Relaxed crystal structures

Pd4SnSb (Pnma), relaxed in r2SCAN:
{"group": "Pnma", "cell": {"a": 7.403, "b": 3.228, "c": 17.241}, "sites": [["Pd", "4c", 0.0508, 0.25, 0.0665], ["Pd", "4c", 0.0575, 0.25, 0.7972], ["Pd", "4c", 0.1098, 0.25, 0.3297], ["Pd", "4c", 0.1136, 0.25, 0.5604], ["Sn", "4c", 0.2572, 0.25, 0.1898], ["Sb", "4c", 0.2483, 0.25, 0.9384]]}

PdInSb (P42/mmc), relaxed in r2SCAN:
{"group": "P4_2/mmc", "cell": {"a": 4.562, "c": 6.559}, "sites": [["Pd", "2c", 0, 0.5, 0], ["In", "2e", 0, 0, 0.25], ["Sb", "2f", 0.5, 0.5, 0.25]]}

Sr2Pd2Sb (C2/c), relaxed in r2SCAN:
{"group": "C2/c", "cell": {"a": 10.209, "b": 5.922, "c": 8.539, "beta": 103.3}, "sites": [["Sr", "8f", 0.1493, 0.1443, 0.1509], ["Pd", "8f", 0.1305, 0.3749, 0.493], ["Sb", "4e", 0, 0.6584, 0.25]]}

KPd5Sb3 (Cmcm), relaxed in r2SCAN:
{"group": "Cmcm", "cell": {"a": 4.15, "b": 13.931, "c": 13.355}, "sites": [["K", "4c", 0, 0.1646, 0.25], ["Pd", "4a", 0, 0, 0], ["Pd", "8f", 0, 0.1934, 0.565], ["Pd", "8f", 0, 0.4508, 0.1433], ["Sb", "4c", 0, 0.887, 0.25], ["Sb", "8f", 0, 0.3788, 0.5433]]}

Pd5TlSb3 (Cmcm), relaxed in r2SCAN:
{"group": "Cmcm", "cell": {"a": 4.055, "b": 14.046, "c": 13.447}, "sites": [["Tl", "4c", 0, 0.1405, 0.25], ["Pd", "4a", 0, 0, 0], ["Pd", "8f", 0, 0.1939, 0.5657], ["Pd", "8f", 0, 0.4522, 0.1439], ["Sb", "4c", 0, 0.8796, 0.25], ["Sb", "8f", 0, 0.3781, 0.5442]]}

LiPd2Sb2 (C2/m), relaxed in r2SCAN:
{"group": "C2/m", "cell": {"a": 8.473, "b": 4.519, "c": 5.116, "beta": 91.92}, "sites": [["Li", "2a", 0, 0, 0], ["Pd", "4i", 0.4029, 0, 0.2454], ["Sb", "4i", 0.283, 0, 0.7341]]}

LiPd2Sb2 (P-6m2), relaxed in r2SCAN:
{"group": "P-6m2", "cell": {"a": 4.341, "c": 5.617}, "sites": [["Li", "1e", "2/3", "1/3", 0], ["Pd", "2g", 0, 0, 0.2498], ["Sb", "1c", "1/3", "2/3", 0], ["Sb", "1f", "2/3", "1/3", 0.5]]}

PdInSb (F-43m), relaxed in r2SCAN:
{"group": "F-43m", "cell": {"a": 6.474}, "sites": [["Pd", "4c", 0.25, 0.25, 0.25], ["In", "4a", 0, 0, 0], ["Sb", "4b", 0.5, 0.5, 0.5]]}
